Relaxed structures from a DFT study of an O vacancy in amorphous InGaZnO4

They can include metastable forms and reference structures, such as a clean host or a free molecule. Learned potentials proposed many of the starting structures, and made any amorphous part.

A periodic cell (Ga24In24O95Zn24, charge +2), relaxed in HSE06:
167
Lattice="12.9229 0 0 0 12.9229 0 0 0 12.9229" pbc="T T T"
Ga 12.895 10.614 0.058
O 5.854 0.793 0.229
O 12.92 1.727 0.156
Ga 11.112 2.118 0.249
O 11.591 9.476 0.559
In 3.785 0.487 0.719
O 8.679 12.868 0.674
O 1.579 4.168 0.761
O 8.374 5.702 0.777
Ga 9.754 6.953 0.991
O 11.079 0.357 1.129
Ga 3.401 4.286 1.199
O 3.462 10.996 1.335
O 6.691 10.696 1.367
Ga 0.093 0.42 1.544
O 5.447 7.994 1.548
O 0.472 11.545 1.512
O 9.283 8.563 1.709
In 9.156 4.018 1.776
Ga 1.939 6.894 1.818
O 1.996 0.796 1.889
Zn 6.421 1.511 1.934
O 11.046 3.027 2.001
In 12.523 4.632 2.026
O 7.31 3.212 2.124
O 10.585 5.8 2.199
O 3.503 5.951 2.203
Ga 5.126 11.108 2.169
In 7.319 8.905 2.306
Zn 10.836 9.704 2.328
Ga 9.631 12.818 2.251
Zn 2.144 11.731 2.55
O 4.879 12.891 2.513
O 2.447 8.489 2.607
O 3.589 3.308 2.776
O 0.563 6.276 2.823
Ga 4.255 8.245 2.916
O 10.051 11.303 3.161
O 12.64 0.589 3.402
O 9.464 1.176 3.546
O 4.856 9.919 3.514
In 1.99 2.192 3.565
O 7.768 7.204 3.613
O 0.248 3.346 3.704
Zn 9.555 6.234 3.782
O 6.415 1.653 3.938
In 11.332 2.102 3.897
Zn 3.987 4.923 3.858
Zn 1.215 9.261 3.945
O 12.134 9.685 3.937
Ga 7.081 3.465 3.994
O 8.858 4.379 3.985
O 7.666 9.77 4.336
O 1.561 11.179 4.257
Zn 4.86 0.63 4.396
O 5.884 4.79 4.43
O 4.765 7.389 4.482
In 12.412 11.785 4.524
Ga 6.392 6.519 4.607
Zn 0.876 6.331 4.743
O 3.02 0.957 4.776
Zn 8.032 0.995 4.824
Zn 9.177 11.081 4.915
Zn 5.81 10.27 5.101
O 10.077 7.382 5.23
O 2.79 5.484 5.315
O 1.561 8.046 5.444
Ga 8.424 8.355 5.356
Zn 11.241 9.006 5.51
Zn 9.455 3.836 5.737
O 4.879 12.048 5.688
O 7.828 2.744 5.822
Zn 12.9 3.829 5.824
O 12.403 5.622 5.765
Zn 3.342 7.347 5.788
O 11.146 2.784 5.861
O 10.878 11.976 5.946
In 2.635 12.185 5.887
O 8.011 12.356 5.914
O 7.134 7.278 6.149
O 1.718 3.034 6.257
O 0.616 12.828 6.331
O 9.405 9.556 6.466
Zn 10.919 6.228 6.731
Ga 2.818 4.407 6.8
O 5.8 9.901 6.99
O 2.387 10.499 7.016
Zn 6.347 12.01 6.999
Zn 1.168 9.031 7.069
O 12.262 9.648 7.101
O 4.475 3.823 7.384
O 9.72 4.783 7.416
In 9.364 12.401 7.531
In 0.956 1.596 7.619
Ga 7.569 2.208 7.558
O 3.944 7.767 7.631
In 12.373 11.721 7.683
In 6.055 7.971 7.759
Zn 4.032 10.094 7.755
O 6.185 1.029 7.864
O 9.208 1.488 8.017
O 2.82 0.754 8.053
In 10.903 2.697 8.128
O 12.832 3.387 8.194
O 2.179 5.433 8.232
O 11.112 7.271 8.326
In 10.443 9.258 8.349
In 4.408 2.03 8.415
O 12.038 0.842 8.545
O 7.358 3.572 8.748
Zn 5.723 4.685 8.679
O 6.932 6.239 8.721
O 7.565 11.826 8.682
O 10.551 11.299 8.778
Ga 8.648 4.877 8.923
Ga 2.839 7.018 8.927
O 1.309 8.132 8.983
Zn 0.77 4.611 9.31
O 0.801 11.677 9.439
Ga 12.515 7.442 9.481
O 3.949 10.857 9.525
O 6.218 8.882 9.66
Ga 6.456 12.903 9.76
O 10.095 3.701 9.853
In 2.784 12.617 9.948
O 9.063 8.917 9.973
O 4.762 0.787 10.116
O 4.693 3.603 10.089
O 11.967 9.042 10.227
Zn 0.838 9.897 10.161
Zn 8.204 10.707 10.17
In 7.614 7.493 10.338
O 3.775 6.586 10.426
In 12.48 0.275 10.521
O 1.367 1.317 10.536
O 12.667 5.901 10.452
Ga 5.211 10.089 10.599
O 8.697 5.669 10.653
O 7.371 1.155 10.781
In 8.855 2.467 11.047
O 1.855 4.359 11.016
Ga 3.68 4.839 10.98
O 6.445 11.405 11.074
In 10.732 5.213 11.41
O 10.554 1.103 11.482
In 5.58 2.23 11.601
In 10.482 9.194 11.723
O 9.289 10.915 11.784
O 7.151 3.563 11.889
O 6.484 6.817 11.901
O 11.921 11.758 11.88
O 4.29 9.275 11.982
O 1.374 9.921 12.032
O 3.102 12.254 11.994
In 1.673 2.537 12.191
Ga 7.409 5.286 12.23
O 10.34 7.164 12.203
Ga 0.932 5.522 12.261
Ga 10.169 12.406 12.417
O 9.895 3.439 12.642
In 4.572 7.256 12.648
Ga 3.021 10.492 12.552
O 4.327 5.112 12.691
O 3.672 2.452 12.781
O 12.223 4.931 12.846
O 1.906 6.924 12.904
Zn 7.064 12.044 12.88

A periodic cell (Ga24In24O95Zn24, charge +2), relaxed in r2SCAN:
167
Lattice="12.9229 0 0 0 12.9229 0 0 0 12.9229" pbc="T T T"
O 1.992 6.936 0.021
O 12.908 1.721 0.15
Ga 0.069 10.598 0.087
O 5.808 0.866 0.285
Ga 11.122 2.186 0.271
O 11.669 9.492 0.59
In 3.826 0.587 0.754
O 1.596 4.195 0.805
O 8.428 5.761 0.766
Ga 9.801 7.011 1.038
O 8.309 0.217 1.135
O 11.023 0.374 1.088
Ga 3.449 4.219 1.208
O 3.434 10.537 1.399
O 6.748 10.62 1.406
Ga 0.162 0.443 1.543
O 5.476 7.905 1.536
O 0.568 11.578 1.521
O 9.321 8.625 1.75
Zn 6.908 1.445 1.759
O 2.011 0.887 1.878
In 9.226 4.141 1.852
Ga 2.014 6.861 1.869
O 11.083 3.062 2.024
O 7.402 3.274 2.135
In 12.556 4.668 2.068
Ga 5.108 10.934 2.098
O 3.564 5.892 2.221
O 10.626 5.9 2.292
Zn 10.887 9.706 2.334
Ga 9.645 12.885 2.311
In 7.325 8.874 2.41
Zn 2.354 11.774 2.531
O 4.452 12.581 2.583
O 3.62 3.271 2.816
O 0.578 6.327 2.836
O 2.545 8.363 2.811
Ga 4.361 8.128 2.961
O 10.257 11.381 3.16
O 12.683 0.635 3.382
O 7.753 7.16 3.548
O 5.236 9.729 3.501
In 2.001 2.21 3.636
O 9.598 1.188 3.676
O 6.481 1.537 3.796
O 0.276 3.415 3.767
In 11.41 2.17 3.948
Zn 3.991 4.894 3.896
Zn 9.585 6.413 3.881
O 12.227 9.636 3.897
Ga 7.092 3.426 3.974
O 8.886 4.539 4.01
Zn 1.317 9.3 3.967
O 1.606 11.217 4.213
Zn 4.876 0.623 4.263
In 12.395 11.769 4.41
O 5.88 4.72 4.454
O 7.887 9.776 4.545
Ga 6.463 6.435 4.596
O 4.802 7.287 4.565
Zn 0.841 6.352 4.748
Zn 8.069 1.017 4.81
Zn 9.242 11.178 4.833
O 3.096 1.004 4.85
Zn 5.946 10.299 5.168
O 2.716 5.499 5.289
O 10.084 7.613 5.401
O 1.466 8.07 5.52
Zn 11.564 8.875 5.506
O 4.9 11.964 5.612
O 7.9 2.806 5.715
Zn 9.519 3.944 5.698
O 12.251 5.68 5.663
Zn 3.271 7.366 5.739
Ga 8.427 8.444 5.734
O 11.172 2.84 5.917
Zn 12.897 3.931 5.916
O 10.842 11.755 5.923
In 2.638 12.193 5.875
O 8.036 12.379 5.904
O 1.715 3.067 6.235
O 7.203 7.114 6.171
O 0.583 12.831 6.268
Ga 2.776 4.472 6.818
Zn 10.949 6.28 6.868
Zn 6.238 12.47 6.859
O 5.858 9.676 7.006
O 2.447 10.48 6.998
Zn 1.196 9.053 7.18
O 12.229 9.585 7.183
O 8.813 9.423 7.28
O 6.053 1.366 7.439
O 9.718 4.827 7.428
Ga 7.574 2.337 7.471
O 4.417 3.967 7.473
In 0.972 1.609 7.583
O 3.844 7.738 7.613
In 12.363 11.717 7.633
In 9.312 12.407 7.588
In 5.918 7.656 7.709
Zn 4.104 10.082 7.74
O 2.83 0.738 8.037
O 9.166 1.518 7.986
In 10.893 2.72 8.124
O 12.836 3.441 8.173
O 2.018 5.497 8.19
In 4.389 2.075 8.409
Zn 7.369 10.068 8.401
O 12.059 0.879 8.493
O 11.102 7.252 8.487
O 7.28 11.978 8.528
In 10.467 9.29 8.601
O 7.391 3.589 8.781
Zn 5.728 4.666 8.796
O 6.947 6.206 8.821
O 10.602 11.398 8.809
Ga 8.673 4.913 8.959
Ga 2.776 6.998 8.95
O 1.301 8.179 9.062
Zn 0.733 4.616 9.366
O 0.852 11.702 9.378
O 6.247 8.886 9.54
O 4.054 10.861 9.505
Ga 12.524 7.487 9.617
O 10.128 3.725 9.86
In 2.87 12.606 9.978
O 4.845 0.753 10.064
O 4.697 3.543 10.124
Ga 6.487 12.709 10.054
O 9.064 9.037 10.192
Zn 0.814 9.969 10.184
O 11.948 9.107 10.325
O 3.819 6.517 10.357
In 7.685 7.567 10.398
In 12.556 0.308 10.455
O 1.454 1.328 10.54
O 12.719 5.934 10.551
Ga 5.261 10.043 10.635
O 8.744 5.707 10.684
O 7.416 1.124 10.823
In 8.876 2.481 11.035
O 1.855 4.37 11.033
Ga 3.691 4.802 11.003
O 6.407 11.325 11.265
O 10.617 1.125 11.453
In 10.741 5.258 11.463
In 5.621 2.223 11.627
O 12.077 11.747 11.824
O 7.182 3.593 11.864
O 6.48 6.826 11.875
O 4.279 9.173 11.902
In 10.374 9.298 11.86
O 1.419 9.889 12.01
O 3.158 12.221 12.074
In 1.661 2.56 12.221
Ga 7.433 5.315 12.242
Ga 0.957 5.553 12.305
O 10.408 7.219 12.259
O 9.299 11.069 12.358
Ga 10.434 12.432 12.394
Ga 3.074 10.426 12.556
O 9.902 3.469 12.652
O 4.365 5.087 12.694
In 4.558 7.214 12.681
O 3.66 2.538 12.792
O 12.242 4.939 12.894
Zn 7.47 11.736 12.913

A periodic cell (Ga24In24O95Zn24, charge +2), relaxed in HSE06:
167
Lattice="12.9229 0 0 0 12.9229 0 0 0 12.9229" pbc="T T T"
O 1.913 6.942 0.023
Zn 7.518 11.66 0
Ga 0.078 10.597 0.071
O 12.908 1.75 0.21
O 5.789 0.954 0.287
Ga 11.122 2.186 0.29
O 11.677 9.499 0.579
In 3.833 0.613 0.746
O 1.579 4.207 0.811
O 8.451 5.748 0.76
Ga 9.812 7.003 1.045
O 11.001 0.377 1.076
O 8.274 0.166 1.169
Ga 3.43 4.236 1.205
O 3.437 10.518 1.399
O 6.737 10.569 1.396
O 5.479 7.893 1.543
O 0.572 11.586 1.494
Ga 0.171 0.443 1.552
Zn 6.915 1.444 1.767
O 9.317 8.607 1.759
O 2.022 0.875 1.889
In 9.232 4.153 1.878
Ga 1.991 6.858 1.856
O 11.07 3.071 2.041
In 12.56 4.654 2.066
Ga 5.106 10.916 2.091
O 7.434 3.265 2.157
O 3.545 5.902 2.216
O 10.628 5.9 2.302
Zn 10.881 9.704 2.322
Ga 9.642 12.876 2.307
In 7.324 8.857 2.418
Zn 2.35 11.764 2.506
O 4.474 12.575 2.546
O 3.603 3.291 2.813
O 0.577 6.299 2.841
O 2.532 8.356 2.794
Ga 4.345 8.119 2.95
O 10.243 11.371 3.152
O 12.649 0.604 3.373
O 5.228 9.717 3.495
In 2.017 2.211 3.624
O 7.741 7.163 3.556
O 9.607 1.171 3.675
O 0.279 3.375 3.749
O 6.471 1.547 3.807
In 11.411 2.152 3.942
Zn 3.989 4.911 3.891
Zn 9.577 6.421 3.886
O 12.216 9.635 3.899
Ga 7.088 3.432 3.981
O 8.89 4.551 4.026
Zn 1.304 9.287 3.956
Zn 4.87 0.606 4.245
O 1.588 11.21 4.189
O 5.882 4.728 4.448
In 12.379 11.751 4.399
O 4.786 7.277 4.548
Ga 6.45 6.443 4.601
O 7.883 9.772 4.561
O 3.08 0.984 4.833
Zn 8.07 1.027 4.8
Zn 0.843 6.345 4.752
Zn 9.235 11.183 4.829
Zn 5.933 10.295 5.165
O 2.718 5.489 5.303
O 10.076 7.622 5.41
O 1.467 8.069 5.512
Zn 11.552 8.891 5.517
O 4.901 11.967 5.608
O 7.894 2.808 5.711
Zn 9.52 3.928 5.705
O 12.267 5.67 5.684
Zn 3.269 7.355 5.744
Ga 8.419 8.444 5.748
In 2.622 12.167 5.827
O 11.174 2.822 5.905
Zn 12.889 3.912 5.902
O 10.853 11.748 5.91
O 8.045 12.392 5.908
O 1.707 3.065 6.242
O 7.171 7.137 6.172
O 0.597 12.819 6.277
Ga 2.768 4.463 6.827
Zn 6.238 12.502 6.849
Zn 10.95 6.276 6.869
O 5.839 9.682 7.011
O 2.463 10.482 6.971
Zn 1.199 9.059 7.168
O 12.237 9.604 7.183
O 8.806 9.408 7.298
O 6.045 1.386 7.448
O 9.73 4.82 7.434
Ga 7.57 2.345 7.466
O 4.399 3.966 7.499
In 0.975 1.598 7.564
O 3.845 7.721 7.613
In 12.361 11.719 7.626
In 9.307 12.423 7.586
In 5.907 7.675 7.72
Zn 4.099 10.114 7.764
O 9.171 1.528 7.957
O 2.815 0.795 8.11
In 10.901 2.705 8.124
O 12.836 3.405 8.191
O 2.009 5.49 8.194
In 4.394 2.089 8.434
Zn 7.349 10.096 8.369
O 12.066 0.868 8.488
O 11.124 7.284 8.463
O 7.277 12.001 8.531
In 10.464 9.298 8.606
O 7.384 3.615 8.749
Zn 5.724 4.681 8.804
O 6.931 6.233 8.822
O 10.591 11.398 8.777
Ga 2.771 6.989 8.944
Ga 8.695 4.885 8.965
O 1.301 8.172 9.054
Zn 0.723 4.612 9.363
O 0.857 11.703 9.368
O 6.262 8.91 9.54
O 4.055 10.88 9.529
Ga 12.525 7.49 9.611
O 10.118 3.703 9.858
In 2.877 12.63 10.009
O 4.859 0.769 10.077
O 4.694 3.559 10.144
Ga 6.497 12.725 10.068
O 9.097 9.001 10.209
Zn 0.822 9.97 10.175
O 3.813 6.51 10.345
O 11.955 9.106 10.323
In 12.565 0.296 10.436
In 7.69 7.569 10.366
O 12.691 5.929 10.54
O 1.443 1.295 10.621
Ga 5.275 10.059 10.64
O 8.769 5.718 10.663
O 7.422 1.155 10.805
O 1.837 4.368 11.043
Ga 3.669 4.81 11.013
In 8.895 2.47 11.06
O 6.424 11.335 11.268
O 10.636 1.121 11.451
In 10.741 5.253 11.47
In 5.633 2.255 11.619
O 7.199 3.612 11.836
O 12.1 11.756 11.816
O 6.524 6.832 11.869
O 4.304 9.172 11.905
In 10.395 9.273 11.857
O 1.437 9.91 11.999
O 3.202 12.217 12.088
In 1.642 2.573 12.244
Ga 7.477 5.322 12.223
Ga 0.928 5.55 12.303
O 10.428 7.204 12.275
O 9.34 11.056 12.345
Ga 10.462 12.428 12.381
Ga 3.09 10.422 12.556
O 9.904 3.456 12.659
O 4.339 5.124 12.696
In 4.623 7.222 12.676
O 3.632 2.566 12.801
O 12.227 4.909 12.889

A periodic cell (Ga24In24O95Zn24), relaxed in r2SCAN:
167
Lattice="12.9229 0 0 0 12.9229 0 0 0 12.9229" pbc="T T T"
O 5.921 0.646 0.147
O 0.008 1.603 0.145
O 1.732 6.922 0.111
Ga 11.095 2.064 0.196
Ga 12.802 10.696 0.252
O 8.745 8.278 0.425
In 3.867 0.471 0.691
O 11.331 9.796 0.75
O 6.362 10.404 0.799
O 10.741 0.308 0.901
In 6.733 8.382 0.954
O 1.84 3.705 1.119
O 9.328 5.531 1.069
O 4.723 7.99 1.244
Ga 3.71 4.051 1.344
O 3.406 10.819 1.379
O 5.717 4.124 1.462
Ga 0.297 0.556 1.642
O 0.455 11.652 1.654
O 8.049 12.56 1.653
Ga 9.166 7.154 1.848
O 11.204 3.011 1.905
In 0.014 4.298 1.919
O 2.156 0.803 2.007
Zn 6.63 0.839 1.952
Ga 1.877 6.777 1.959
Ga 5.16 10.947 2.028
In 9.152 3.783 2.185
O 3.379 5.772 2.221
Ga 9.68 12.807 2.356
O 4.929 12.711 2.491
Zn 2.256 11.755 2.583
O 7.445 7.263 2.68
Zn 11.061 9.554 2.662
O 2.329 8.376 2.79
O 0.411 6.154 2.888
O 10.541 7.699 2.859
Ga 4.156 8.295 2.94
Ga 6.669 3.613 3.005
O 3.832 3.24 3.087
O 10.439 11.395 3.27
O 12.599 0.732 3.382
O 5.065 9.833 3.459
O 9.604 1.274 3.592
O 6.477 1.809 3.631
In 2.144 2.288 3.76
O 0.371 3.385 3.834
Zn 4.139 5.04 3.901
In 11.371 2.364 3.97
O 10.208 4.566 3.982
Zn 11.114 6.345 4.093
O 12.401 9.746 4.133
O 6.101 4.903 4.188
Ga 6.585 6.673 4.224
Zn 1.405 9.355 4.187
Zn 4.997 0.669 4.313
O 4.816 7.312 4.346
O 1.712 11.277 4.295
In 12.47 11.884 4.47
O 8.048 9.819 4.743
Zn 8.065 1.329 4.777
Zn 1.116 6.345 4.799
Zn 9.247 11.299 4.815
O 3.208 0.988 4.886
Zn 6.095 10.239 5.019
O 2.908 5.553 5.338
O 12.376 5.788 5.604
O 10.38 7.754 5.609
O 1.752 8.037 5.587
O 5.112 12.062 5.562
Zn 9.511 4.037 5.695
O 7.302 7.197 5.823
Ga 8.672 8.442 5.78
Zn 11.515 9.3 5.764
O 8.032 2.854 5.943
Zn 0.009 3.966 5.949
Zn 3.602 7.389 5.865
In 2.786 12.225 5.943
O 8.153 12.586 5.871
O 11.3 2.782 6.017
O 10.907 11.543 6.026
O 1.825 3.105 6.177
O 0.617 12.81 6.288
Ga 2.991 4.42 6.787
Zn 11.065 6.357 6.923
O 5.927 9.876 6.917
Zn 6.476 12.026 6.932
O 2.555 10.496 6.952
Zn 1.303 9.088 7.177
O 4.671 3.842 7.292
O 9.85 4.909 7.411
O 12.382 9.629 7.436
In 1.016 1.645 7.506
Ga 7.752 2.265 7.63
O 8.65 8.886 7.585
In 9.382 12.384 7.605
O 4.219 7.784 7.667
Zn 4.175 9.941 7.694
In 6.579 8.079 7.777
In 12.416 11.726 7.753
O 6.329 1.082 7.888
O 2.887 0.772 7.967
O 0.025 3.511 8.116
O 9.316 1.446 8.204
In 10.989 2.744 8.162
O 2.339 5.427 8.196
In 4.506 2.055 8.365
O 12.169 0.898 8.506
O 11.271 7.266 8.538
Zn 5.942 4.685 8.654
In 10.389 9.168 8.739
O 7.596 11.768 8.654
O 7.088 6.263 8.803
Ga 2.954 7.055 8.837
O 7.615 3.622 8.88
O 1.511 8.219 8.933
O 10.578 11.285 8.869
Ga 8.935 5.007 9.025
Zn 0.901 4.615 9.361
O 4.107 10.946 9.354
O 0.893 11.768 9.444
Ga 12.749 7.622 9.522
Ga 6.503 12.891 9.724
O 6.315 8.808 9.829
O 10.216 3.731 9.861
In 2.895 12.624 9.914
O 4.836 3.591 9.972
O 4.805 0.793 10.082
Zn 8.132 10.615 10.244
O 0.343 6.148 10.405
O 3.772 6.547 10.395
O 11.934 9.062 10.407
In 12.64 0.461 10.526
O 9.064 8.897 10.46
Ga 5.194 10.088 10.54
Zn 0.465 10.275 10.487
O 1.562 1.328 10.594
O 9.055 5.901 10.661
In 7.566 7.329 10.672
O 7.43 1.138 10.788
Ga 3.661 4.726 10.795
In 8.813 2.582 10.865
O 1.985 4.113 10.868
O 6.409 11.413 10.995
O 10.727 1.126 11.304
In 5.651 2.167 11.603
O 4.048 9.266 11.741
O 7.033 3.732 11.827
O 12.098 11.721 11.759
O 9.013 11.311 11.914
O 3.095 12.218 12.007
In 10.392 8.832 12.103
In 1.715 2.633 12.249
In 10.352 5.202 12.178
Ga 0.194 6.26 12.223
O 1.241 9.883 12.244
Ga 10.389 12.392 12.154
O 6.411 6.794 12.361
O 11.418 7.031 12.355
In 3.857 7.245 12.417
O 4.268 5.099 12.538
Ga 2.941 10.478 12.568
O 9.706 3.194 12.687
O 3.809 2.428 12.805
O 12.403 4.633 12.8
Ga 6.206 4.99 12.828
Zn 7.287 11.917 12.812

A periodic cell (Ga24In24O95Zn24), relaxed in HSE06:
167
Lattice="12.9229 0 0 0 12.9229 0 0 0 12.9229" pbc="T T T"
O 5.93 0.663 0.148
O 1.72 6.932 0.115
O 0.003 1.665 0.215
Ga 11.089 2.082 0.204
Ga 12.804 10.72 0.226
O 8.756 8.303 0.455
In 3.884 0.488 0.688
O 11.359 9.792 0.735
O 6.351 10.38 0.793
O 10.688 0.337 0.877
In 6.737 8.368 0.943
O 1.849 3.746 1.091
O 9.315 5.549 1.097
O 4.735 7.96 1.226
Ga 3.712 4.065 1.35
O 3.399 10.768 1.392
O 5.713 4.129 1.462
O 0.468 11.685 1.611
Ga 0.322 0.582 1.663
O 8.037 12.527 1.684
O 11.171 3.034 1.92
In 0.021 4.274 1.917
Ga 9.159 7.175 1.872
O 2.174 0.819 2.018
Zn 6.636 0.826 1.952
Ga 1.873 6.765 1.958
Ga 5.151 10.926 2.019
In 9.15 3.821 2.234
O 3.384 5.78 2.218
Ga 9.678 12.806 2.349
O 4.917 12.693 2.469
Zn 11.073 9.556 2.647
Zn 2.254 11.759 2.554
O 7.44 7.28 2.689
O 2.336 8.355 2.79
O 0.425 6.122 2.888
O 10.548 7.701 2.863
Ga 4.162 8.276 2.919
Ga 6.656 3.612 3.007
O 3.817 3.259 3.093
O 10.431 11.391 3.254
O 12.567 0.708 3.379
O 5.078 9.809 3.443
O 9.608 1.258 3.599
O 6.467 1.806 3.621
In 2.164 2.299 3.792
O 0.371 3.338 3.807
Zn 4.143 5.058 3.904
In 11.366 2.349 3.965
O 10.197 4.583 4.002
Zn 11.117 6.349 4.101
O 12.406 9.759 4.124
O 6.107 4.913 4.182
Ga 6.583 6.682 4.231
Zn 1.404 9.35 4.171
Zn 4.991 0.649 4.3
O 4.812 7.308 4.339
O 1.708 11.278 4.269
In 12.469 11.877 4.465
Zn 8.066 1.331 4.774
Zn 1.122 6.348 4.807
O 8.049 9.816 4.769
Zn 9.241 11.3 4.795
O 3.208 0.983 4.902
Zn 6.091 10.223 5.019
O 2.912 5.551 5.35
O 5.107 12.047 5.55
O 12.383 5.789 5.608
O 10.38 7.785 5.611
O 1.754 8.043 5.581
Zn 9.49 4.042 5.708
O 7.292 7.211 5.829
Ga 8.668 8.442 5.802
Zn 11.507 9.338 5.762
O 8.023 2.847 5.943
Zn 3.602 7.392 5.866
In 2.782 12.196 5.902
O 8.15 12.576 5.867
O 11.294 2.776 6.006
Zn 12.909 3.963 5.963
O 10.917 11.531 6.008
O 1.813 3.11 6.163
O 0.629 12.798 6.285
Ga 2.98 4.417 6.791
Zn 11.06 6.387 6.914
O 5.918 9.87 6.925
O 2.572 10.497 6.935
Zn 6.467 12.04 6.927
Zn 1.314 9.089 7.179
O 4.647 3.833 7.312
O 9.823 4.97 7.379
O 12.401 9.644 7.426
In 1.031 1.631 7.478
Ga 7.753 2.253 7.628
O 8.654 8.877 7.607
In 9.362 12.353 7.594
O 4.202 7.786 7.678
Zn 4.173 9.946 7.72
In 12.422 11.72 7.745
In 6.58 8.096 7.792
O 6.321 1.085 7.891
O 2.877 0.817 8.026
O 9.32 1.413 8.146
In 11.005 2.673 8.143
O 0.028 3.47 8.116
O 2.323 5.427 8.191
In 4.514 2.06 8.389
O 12.195 0.875 8.495
O 11.288 7.287 8.531
Zn 5.943 4.688 8.649
O 7.586 11.771 8.659
O 7.615 3.633 8.85
O 7.05 6.289 8.811
Ga 2.943 7.048 8.839
In 10.392 9.164 8.756
O 10.576 11.27 8.83
O 1.505 8.212 8.939
Ga 8.967 4.978 9.005
Zn 0.895 4.604 9.359
O 4.089 10.941 9.383
O 0.899 11.769 9.438
Ga 12.75 7.616 9.534
Ga 6.516 12.896 9.738
O 10.201 3.676 9.784
O 6.345 8.831 9.85
In 2.901 12.632 9.941
O 4.844 3.596 9.983
O 4.818 0.796 10.091
Zn 8.108 10.59 10.249
O 0.338 6.139 10.414
O 3.737 6.538 10.406
O 11.941 9.061 10.408
In 12.641 0.443 10.51
O 9.075 8.881 10.477
Zn 0.488 10.258 10.463
O 9.063 5.862 10.646
Ga 5.195 10.091 10.555
O 1.554 1.27 10.689
In 7.581 7.305 10.652
O 7.441 1.17 10.767
O 1.996 4.065 10.843
Ga 3.657 4.717 10.803
In 8.804 2.621 10.875
O 6.405 11.42 11
O 10.761 1.143 11.298
In 5.658 2.166 11.605
O 4.049 9.256 11.745
O 12.082 11.733 11.748
O 7.029 3.724 11.841
O 9.012 11.334 11.895
O 3.153 12.21 12.027
In 10.39 8.841 12.116
Ga 10.382 12.419 12.133
In 10.335 5.241 12.224
Ga 0.183 6.268 12.229
O 1.251 9.915 12.228
In 1.722 2.631 12.265
O 11.41 7.046 12.336
O 6.468 6.78 12.358
In 3.828 7.246 12.416
O 4.275 5.115 12.534
O 9.736 3.229 12.647
Ga 2.953 10.476 12.574
O 3.814 2.431 12.807
O 12.382 4.67 12.835
Ga 6.204 4.992 12.829
Zn 7.297 11.893 12.83
